Relaxed structures from a DFT study of these cases:
- tetrakis(dimethylamido)zirconium adsorbed on a full inhibitor layer of butanethiol (bound by BuSH → C4H9* + S* + ½ H2; 2.7 per nm²) on bare W(110)
- the reaction Zr(NMe2)4 → C8H23N4Zr* + H* (by C-H scission; Zr(NMe2)4 = tetrakis(dimethylamido)zirconium) at a full inhibitor layer of butanethiol (bound by BuSH → C4H9* + S* + ½ H2; 2.7 per nm²) on bare W(110)
- the reaction Zr(NMe2)4 → Zr(NMe2)3* + NMe2* (Zr(NMe2)4 = tetrakis(dimethylamido)zirconium) at a full inhibitor layer of butanethiol (bound by BuSH → C4H9* + S* + ½ H2; 2.7 per nm²) on bare W(110)
- the reaction [S]* + Zr(NMe2)4 → NMe2* + [S]Zr(NMe2)3* (Zr(NMe2)4 = tetrakis(dimethylamido)zirconium) at a full inhibitor layer of butanethiol (bound by BuSH → C4H9* + S* + ½ H2; 2.7 per nm²) on bare W(110)
- tetrakis(dimethylamido)zirconium adsorbed on a full inhibitor layer of butanethiol (bound by BuSH → C4H9* + S* + ½ H2; 2.7 per nm²), less one molecule per cell, on bare W(110)
- the reaction Zr(NMe2)4 → C8H23N4Zr* + H* (by C-H scission; Zr(NMe2)4 = tetrakis(dimethylamido)zirconium) at a full inhibitor layer of butanethiol (bound by BuSH → C4H9* + S* + ½ H2; 2.7 per nm²), less one molecule per cell, on bare W(110)

They can include metastable forms and reference structures, such as a clean host or a free molecule. Learned potentials proposed many of the starting structures, and made any amorphous part.

A slab (C20H51N4S3W84Zr), relaxed in r2SCAN+rVV10 with the first 42 atoms held:
163
Lattice="12.9382 0 0 -5.9863 11.47 0 0 0 27.5" pbc="T T F"
W 3.862 0.273 6
W 11.586 0.819 6
W 6.373 1.365 6
W 1.159 1.912 6
W 8.883 2.458 6
W 3.669 3.004 6
W -1.545 3.55 6
W 6.179 4.096 6
W 0.965 4.643 6
W 8.69 5.189 6
W 3.476 5.735 6
W -1.738 6.281 6
W 5.986 6.827 6
W 0.772 7.374 6
W 8.497 7.92 6
W 3.283 8.466 6
W -1.931 9.012 6
W 5.793 9.558 6
W 0.579 10.104 6
W -4.635 10.651 6
W 3.09 11.197 6
W 0 0 8.235
W 7.724 0.546 8.235
W 2.51 1.092 8.235
W 10.235 1.639 8.235
W 5.021 2.185 8.235
W -0.193 2.731 8.235
W 7.531 3.277 8.235
W 2.317 3.823 8.235
W 10.042 4.37 8.235
W 4.828 4.916 8.235
W -0.386 5.462 8.235
W 7.338 6.008 8.235
W 2.124 6.554 8.235
W -3.09 7.101 8.235
W 4.635 7.647 8.235
W -0.579 8.193 8.235
W 7.145 8.739 8.235
W 1.931 9.285 8.235
W -3.283 9.832 8.235
W 4.441 10.378 8.235
W -0.772 10.924 8.235
W -1.542 3.543 10.413
W 5.968 6.84 10.431
W 3.88 0.249 10.45
W 11.591 0.822 10.478
W 6.38 1.378 10.468
W 1.167 1.898 10.47
W 8.875 2.458 10.486
W 3.67 2.994 10.479
W 6.179 4.105 10.489
W 0.975 4.632 10.474
W 8.681 5.204 10.477
W 3.469 5.731 10.485
W -1.748 6.281 10.504
W 0.773 7.366 10.492
W 8.488 7.923 10.489
W 3.274 8.465 10.473
W -1.95 8.988 10.494
W 5.8 9.57 10.474
W 0.58 10.115 10.455
W -4.629 10.656 10.498
W 3.095 11.203 10.481
W 2.607 1.078 12.616
W 5.069 2.191 12.647
W -0.238 2.769 12.607
W 10.07 4.289 12.593
W 4.801 4.891 12.619
W 7.252 6.056 12.645
W 7.114 8.718 12.625
W 1.917 9.227 12.639
W 4.465 10.436 12.636
W -0.748 10.916 12.581
W 0.055 0.02 12.718
W 7.767 0.532 12.66
W 10.247 1.635 12.709
W 7.526 3.302 12.683
W 2.337 3.808 12.663
W -0.425 5.45 12.662
W 2.129 6.526 12.728
W 4.621 7.679 12.651
W -0.569 8.245 12.659
W -3.306 9.816 12.748
W -3.135 7.055 12.751
C 9.445 0.369 14.405
S 1.286 2.098 14.356
S 8.61 5.035 14.351
S -1.337 6.869 14.439
C 2.895 7.851 14.384
C -5.053 9.957 14.387
H 10.566 2.294 14.645
H 1.731 5.931 14.612
H 2.462 8.869 14.647
H 8.354 0.226 14.672
H 3.979 7.949 14.697
H 7.23 9.101 14.722
H -2.807 9.805 14.744
H 7.256 10.847 14.701
H 3.925 10.857 14.716
H 5.187 1.849 14.97
C 2.22 6.79 15.234
C 10.014 1.494 15.262
C -3.812 9.951 15.282
H 3.984 5.658 15.627
H 9.19 2.075 15.687
H 3.943 2.919 15.682
H 1.341 7.211 15.73
H -3.688 10.94 15.735
H 11.828 0.525 15.85
H 6.98 3.331 15.836
H 0.372 11.226 15.829
C 4.62 2.087 15.913
H -4.041 7.898 15.859
H 4.001 1.197 16.11
H 0.15 9.498 16.112
C 3.142 6.063 16.202
C 11.015 1.081 16.329
H 2.005 4.221 16.268
H -0.874 2.974 16.378
C -3.875 8.862 16.352
H 1.73 10.244 16.403
C 0.64 10.406 16.504
H 5.8 4.417 16.562
H -1.763 8.514 16.625
C 6.375 3.496 16.74
H 3.559 6.8 16.899
H 10.522 0.39 17.023
N 5.519 2.364 16.996
C 2.432 4.953 16.961
H 8.177 9.062 16.967
C 11.572 2.287 17.072
C -2.629 8.813 17.218
H 10.775 2.838 17.578
H 7.049 3.668 17.582
H 3.121 4.426 17.624
H 1.614 5.351 17.568
H 2.31 1.897 17.703
H -2.41 9.788 17.659
H -0.632 1.988 17.822
N 0.271 10.698 17.866
H 1.523 0.343 18.04
H -2.742 8.087 18.026
Zr 5.332 0.981 18.493
C 2.126 1.155 18.484
H 0.05 8.683 18.486
H 1.673 9.36 18.711
C 0.598 9.602 18.748
H 8.063 1.486 18.93
N 3.364 0.662 19.038
H 1.5 1.632 19.253
H -3.446 10.293 19.711
H 0.357 9.849 19.787
C 7.793 1.694 19.973
C -2.847 11.144 20.072
N 6.364 1.558 20.165
H 8.145 2.709 20.208
H -1.897 10.738 20.44
H 8.362 0.99 20.6
H 2.615 0.103 20.939
C 5.959 1.782 21.532
H 4.879 1.662 21.633
H 6.216 2.797 21.871
H 6.448 1.078 22.223

A slab (C20H51N4S3W84Zr), relaxed in r2SCAN+rVV10 with the first 42 atoms held:
163
Lattice="12.9382 0 0 -5.9863 11.47 0 0 0 27.5" pbc="T T F"
W 3.862 0.273 6
W 11.586 0.819 6
W 6.373 1.365 6
W 1.159 1.912 6
W 8.883 2.458 6
W 3.669 3.004 6
W -1.545 3.55 6
W 6.179 4.096 6
W 0.965 4.643 6
W 8.69 5.189 6
W 3.476 5.735 6
W -1.738 6.281 6
W 5.986 6.827 6
W 0.772 7.374 6
W 8.497 7.92 6
W 3.283 8.466 6
W -1.931 9.012 6
W 5.793 9.558 6
W 0.579 10.104 6
W -4.635 10.651 6
W 3.09 11.197 6
W 0 0 8.235
W 7.724 0.546 8.235
W 2.51 1.092 8.235
W 10.235 1.639 8.235
W 5.021 2.185 8.235
W -0.193 2.731 8.235
W 7.531 3.277 8.235
W 2.317 3.823 8.235
W 10.042 4.37 8.235
W 4.828 4.916 8.235
W -0.386 5.462 8.235
W 7.338 6.008 8.235
W 2.124 6.554 8.235
W -3.09 7.101 8.235
W 4.635 7.647 8.235
W -0.579 8.193 8.235
W 7.145 8.739 8.235
W 1.931 9.285 8.235
W -3.283 9.832 8.235
W 4.441 10.378 8.235
W -0.772 10.924 8.235
W -1.544 3.546 10.412
W 5.966 6.838 10.43
W 3.881 0.252 10.453
W 11.593 0.821 10.478
W 6.382 1.377 10.472
W 1.167 1.897 10.469
W 8.876 2.458 10.488
W 3.67 2.994 10.481
W 6.179 4.105 10.488
W 0.975 4.633 10.473
W 8.68 5.204 10.479
W 3.469 5.73 10.486
W -1.75 6.281 10.504
W 0.772 7.367 10.491
W 8.488 7.922 10.488
W 3.275 8.465 10.472
W -1.95 8.989 10.495
W 5.803 9.569 10.469
W 0.579 10.116 10.455
W -4.628 10.658 10.501
W 3.095 11.204 10.48
W 2.616 1.082 12.62
W -0.237 2.778 12.6
W 10.069 4.285 12.601
W 4.799 4.892 12.619
W 7.249 6.056 12.643
W 7.114 8.714 12.62
W 1.914 9.23 12.635
W 4.469 10.429 12.628
W -0.745 10.92 12.584
W 0.064 0.027 12.73
W 7.771 0.534 12.666
W 10.257 1.629 12.707
W 5.072 2.192 12.651
W 7.528 3.301 12.685
W 2.334 3.808 12.661
W -0.427 5.45 12.66
W 2.126 6.53 12.727
W -3.136 7.055 12.749
W 4.619 7.68 12.652
W -0.572 8.246 12.659
W -3.305 9.816 12.747
C 9.511 0.314 14.389
S 1.225 2.02 14.355
S 8.598 5.038 14.351
S -1.342 6.866 14.437
C 2.878 7.861 14.383
C -5.052 9.95 14.384
H 1.688 5.954 14.602
H 2.449 8.884 14.638
H 8.428 0.217 14.693
H 10.6 2.247 14.679
H 3.958 7.95 14.707
H 7.239 9.084 14.711
H -2.806 9.808 14.741
H 3.95 10.764 14.653
H 7.244 10.832 14.704
H 5.254 2.107 15.017
C 2.178 6.812 15.226
C 10.178 1.361 15.275
C -3.811 9.949 15.279
H 11.082 0.943 15.727
H 3.85 2.948 15.73
H 3.913 5.656 15.653
H 1.293 7.246 15.702
H -3.691 10.94 15.73
H 8.387 2.402 15.796
H 0.395 11.353 15.836
C 4.623 2.199 15.944
H -4.031 7.896 15.864
H 4.12 1.225 16.058
H 6.686 3.872 16.071
H 0.101 9.633 16.107
C 3.07 6.078 16.213
C 9.258 1.985 16.314
H 1.896 4.258 16.268
C -3.864 8.863 16.351
H 1.711 10.31 16.395
H 10.356 3.844 16.488
C 0.629 10.517 16.503
H -1.752 8.507 16.611
H 3.488 6.81 16.914
H 8.878 1.184 16.96
C 6.086 3.801 16.989
H 5.364 4.627 16.96
C 2.323 4.987 16.964
H 8.193 9.063 16.973
N 5.43 2.517 17.088
C 9.962 3.055 17.134
C -2.611 8.82 17.207
H 1.501 5.406 17.549
H 2.303 1.95 17.599
H 2.985 4.45 17.648
H -2.384 9.803 17.63
H 10.799 2.632 17.695
H 9.28 3.521 17.847
H 6.744 3.956 17.846
H 1.474 0.414 17.91
N 0.283 10.817 17.87
H -2.721 8.109 18.028
C 2.079 1.213 18.373
Zr 5.277 1.059 18.515
H 0.033 8.799 18.478
H 1.665 9.453 18.708
C 0.594 9.709 18.746
N 3.291 0.692 18.961
H 1.439 1.703 19.123
H 8.007 1.591 19.171
H -3.564 10.325 19.578
H 0.357 9.953 19.787
C -2.974 11.166 19.974
C 7.64 1.807 20.182
N 6.2 1.646 20.251
H 7.951 2.833 20.432
H -2.045 10.747 20.38
H 2.451 0.122 20.82
H 8.165 1.128 20.872
H 4.601 1.726 21.601
C 5.685 1.862 21.582
H 5.9 2.88 21.938
H 6.129 1.164 22.31

A slab (C20H51N4S3W84Zr), relaxed in r2SCAN+rVV10 with the first 42 atoms held:
163
Lattice="12.9382 0 0 -5.9863 11.47 0 0 0 27.5" pbc="T T F"
W 3.862 0.273 6
W 11.586 0.819 6
W 6.373 1.365 6
W 1.159 1.912 6
W 8.883 2.458 6
W 3.669 3.004 6
W -1.545 3.55 6
W 6.179 4.096 6
W 0.965 4.643 6
W 8.69 5.189 6
W 3.476 5.735 6
W -1.738 6.281 6
W 5.986 6.827 6
W 0.772 7.374 6
W 8.497 7.92 6
W 3.283 8.466 6
W -1.931 9.012 6
W 5.793 9.558 6
W 0.579 10.104 6
W -4.635 10.651 6
W 3.09 11.197 6
W 0 0 8.235
W 7.724 0.546 8.235
W 2.51 1.092 8.235
W 10.235 1.639 8.235
W 5.021 2.185 8.235
W -0.193 2.731 8.235
W 7.531 3.277 8.235
W 2.317 3.823 8.235
W 10.042 4.37 8.235
W 4.828 4.916 8.235
W -0.386 5.462 8.235
W 7.338 6.008 8.235
W 2.124 6.554 8.235
W -3.09 7.101 8.235
W 4.635 7.647 8.235
W -0.579 8.193 8.235
W 7.145 8.739 8.235
W 1.931 9.285 8.235
W -3.283 9.832 8.235
W 4.441 10.378 8.235
W -0.772 10.924 8.235
W -1.553 3.556 10.419
W 5.97 6.833 10.446
W 3.894 0.273 10.464
W 11.591 0.825 10.479
W 6.377 1.361 10.463
W 1.163 1.898 10.458
W 8.883 2.454 10.48
W 3.67 3.006 10.484
W 6.163 4.087 10.499
W 0.974 4.635 10.466
W 8.68 5.197 10.478
W 3.468 5.738 10.491
W -1.748 6.284 10.488
W 0.774 7.369 10.484
W 8.486 7.928 10.475
W 3.282 8.465 10.474
W -1.943 9.002 10.482
W 5.809 9.566 10.47
W 0.581 10.11 10.454
W -4.629 10.664 10.496
W 3.098 11.195 10.475
W 2.613 1.105 12.601
W -0.248 2.779 12.595
W 7.542 3.232 12.624
W 2.255 3.81 12.632
W -0.427 5.447 12.644
W 7.131 8.689 12.618
W 1.917 9.219 12.648
W 4.478 10.428 12.63
W -0.734 10.92 12.591
W 0.067 0.032 12.74
W 7.775 0.506 12.652
W 10.255 1.627 12.688
W 10.026 4.316 12.655
W 4.853 4.882 12.673
W 7.32 6.022 12.656
W 2.1 6.573 12.714
W -3.102 7.124 12.68
W 4.633 7.7 12.653
W -0.574 8.244 12.657
W -3.298 9.842 12.742
W 5.067 2.173 12.87
H 3.101 5.238 13.609
C 9.509 0.308 14.367
S 1.125 1.897 14.351
S 8.357 4.674 14.432
S -1.413 6.807 14.415
C 2.885 7.854 14.418
C -5.009 9.919 14.372
H 8.417 0.175 14.632
C 4.544 3.648 14.615
H 2.502 8.905 14.636
H 3.943 10.743 14.614
H 3.973 7.939 14.717
H 7.306 9.043 14.716
H -2.754 9.935 14.695
H 7.273 10.794 14.672
H 5.072 4.639 14.796
H 10.704 2.111 14.859
H 1.407 6.284 14.901
N 5.3 2.498 14.991
H 3.566 3.7 15.104
C -3.764 9.989 15.252
C 10.135 1.284 15.37
C 2.179 6.917 15.408
H 3.458 1.647 15.647
H 4.844 0.564 15.716
H -3.706 10.985 15.704
H 11.86 0.097 15.772
H 2.9 6.201 15.81
H -3.759 7.924 15.838
H 6.853 0.301 15.893
C 4.526 1.593 15.872
H 9.335 1.796 15.918
H 0.738 8.348 16.082
H 10.273 4.049 16.303
C -3.687 8.904 16.321
C 11.086 0.61 16.35
H 6.255 6.07 16.355
Zr 7.155 3.438 16.494
C 1.458 7.655 16.532
H -1.532 8.908 16.496
H -0.669 2.362 16.814
C 7.178 0.286 16.935
H 4.676 1.856 16.925
H -2.726 5.706 16.898
H 0.012 6.1 16.949
H 4.561 6.074 16.857
H 4.544 11.298 16.884
H -4.566 9.007 16.97
H 2.124 11.168 16.984
H 2.192 8.265 17.073
C -2.41 9.006 17.14
C 10.006 4.658 17.167
C 5.576 5.801 17.177
C 11.722 1.574 17.337
N 7.38 1.622 17.453
N 5.676 4.394 17.505
C 0.753 6.7 17.484
H 0.437 11.203 17.516
N 8.62 4.479 17.563
H -2.348 9.969 17.655
H -2.358 8.216 17.892
H -0.513 1.056 17.992
H 10.964 2.05 17.963
H -2.25 4.392 17.988
H 1.466 6.016 17.952
H 5.836 6.438 18.036
H 3.739 4.118 18.303
H 0.235 7.24 18.279
C 4.799 4.012 18.583
H 8.58 6.308 18.631
H 8.866 1.011 18.835
C 7.903 1.545 18.806
C 8.396 5.232 18.781
H 4.974 2.973 18.867
H 7.378 5.102 19.145
H 8.055 2.539 19.226
H 7.211 0.994 19.461
H 4.961 4.64 19.473
H 9.085 4.906 19.577

A slab (C20H51N4S3W84Zr), relaxed in r2SCAN+rVV10 with the first 42 atoms held:
163
Lattice="12.9382 0 0 -5.9863 11.47 0 0 0 27.5" pbc="T T F"
W 3.862 0.273 6
W 11.586 0.819 6
W 6.373 1.365 6
W 1.159 1.912 6
W 8.883 2.458 6
W 3.669 3.004 6
W -1.545 3.55 6
W 6.179 4.096 6
W 0.965 4.643 6
W 8.69 5.189 6
W 3.476 5.735 6
W -1.738 6.281 6
W 5.986 6.827 6
W 0.772 7.374 6
W 8.497 7.92 6
W 3.283 8.466 6
W -1.931 9.012 6
W 5.793 9.558 6
W 0.579 10.104 6
W -4.635 10.651 6
W 3.09 11.197 6
W 0 0 8.235
W 7.724 0.546 8.235
W 2.51 1.092 8.235
W 10.235 1.639 8.235
W 5.021 2.185 8.235
W -0.193 2.731 8.235
W 7.531 3.277 8.235
W 2.317 3.823 8.235
W 10.042 4.37 8.235
W 4.828 4.916 8.235
W -0.386 5.462 8.235
W 7.338 6.008 8.235
W 2.124 6.554 8.235
W -3.09 7.101 8.235
W 4.635 7.647 8.235
W -0.579 8.193 8.235
W 7.145 8.739 8.235
W 1.931 9.285 8.235
W -3.283 9.832 8.235
W 4.441 10.378 8.235
W -0.772 10.924 8.235
W -1.554 3.555 10.417
W 5.973 6.833 10.442
W 3.892 0.272 10.46
W 11.588 0.819 10.473
W 6.38 1.361 10.458
W 1.167 1.906 10.467
W 8.881 2.452 10.48
W 3.674 3.004 10.497
W 6.17 4.081 10.495
W 0.97 4.63 10.461
W 8.682 5.198 10.481
W 3.467 5.724 10.485
W -1.746 6.285 10.493
W 0.77 7.366 10.481
W 8.486 7.927 10.478
W 3.285 8.465 10.468
W -1.948 9.002 10.483
W 5.806 9.566 10.478
W 0.577 10.113 10.455
W -4.632 10.659 10.492
W 3.098 11.195 10.479
W 2.589 1.081 12.587
W -0.258 2.764 12.57
W 7.521 3.235 12.642
W 10.05 4.32 12.635
W 4.811 4.917 12.621
W 7.128 8.677 12.621
W 1.912 9.213 12.64
W 4.472 10.422 12.639
W -0.748 10.943 12.59
W 0.047 0.02 12.744
W 7.755 0.511 12.667
W 10.233 1.619 12.696
W 2.3 3.8 12.736
W -0.402 5.436 12.684
W 7.335 6.017 12.655
W 2.136 6.557 12.659
W -3.085 7.112 12.697
W 4.613 7.673 12.662
W -0.577 8.246 12.657
W -3.312 9.834 12.741
W 5.061 2.182 12.873
H 1.337 5.225 13.789
S 1.062 1.841 14.322
C 9.482 0.326 14.39
S 8.417 4.669 14.426
S -1.393 6.832 14.438
C 2.797 7.812 14.423
C -5.027 9.903 14.375
C 4.142 3.741 14.453
H 2.446 8.917 14.527
H 10.536 2.289 14.621
H 8.396 0.17 14.655
H 4.625 4.727 14.745
H 3.906 7.958 14.659
H 7.302 9.016 14.72
H -2.772 9.996 14.687
H 3.969 10.811 14.697
H 7.235 10.766 14.673
N 4.919 2.616 14.938
H 3.136 3.782 14.927
C 10.052 1.448 15.244
C -3.782 9.999 15.25
H 3.18 1.5 15.419
H 1.162 6.891 15.503
H 9.237 2.001 15.728
C 2.195 7.19 15.7
H -3.753 10.989 15.716
H 6.941 0.313 15.831
H 11.857 0.434 15.79
C 4.172 1.707 15.818
H -3.688 7.933 15.801
H 4.703 0.761 15.895
H 2.749 6.277 15.941
H 6.607 6.611 15.895
H -0.65 2.867 16.118
C 11.103 1.065 16.272
Zr 6.898 3.527 16.311
C -3.658 8.905 16.302
H 4.956 6.966 16.377
H -1.501 8.998 16.47
H 1.693 9.079 16.562
C 5.874 6.448 16.69
H 4.056 2.133 16.822
C 6.923 0.396 16.921
C -1.189 2.301 16.88
N 5.622 5.037 16.893
H 8.53 6.006 16.866
C 2.195 8.157 16.883
H 10.622 0.453 17.044
H -4.537 8.958 16.956
H 3.225 8.436 17.139
C -2.381 9.042 17.118
H 7.873 -0.001 17.319
N 6.687 1.757 17.332
H 10.989 2.959 17.296
H 0.139 11.192 17.272
N 8.458 4.034 17.623
H 3.642 5.279 17.582
H 10.04 5.439 17.571
H 6.233 6.94 17.608
H -0.482 2.039 17.67
C 8.943 5.401 17.673
H -2.36 9.994 17.657
H 0.448 7.321 17.842
C 4.597 4.831 17.892
H -2.294 8.237 17.851
H 4.408 3.768 18.06
C 1.475 7.593 18.099
H 1.97 6.694 18.476
H 8.862 2.234 18.636
H 8.685 5.89 18.626
C 6.241 1.821 18.708
H 5.236 1.384 18.822
C 8.973 3.31 18.767
H 10.038 3.524 18.931
H 4.868 5.28 18.861
H 1.437 8.319 18.914
H 6.206 2.853 19.069
H 6.914 1.271 19.381
H 8.46 3.6 19.699
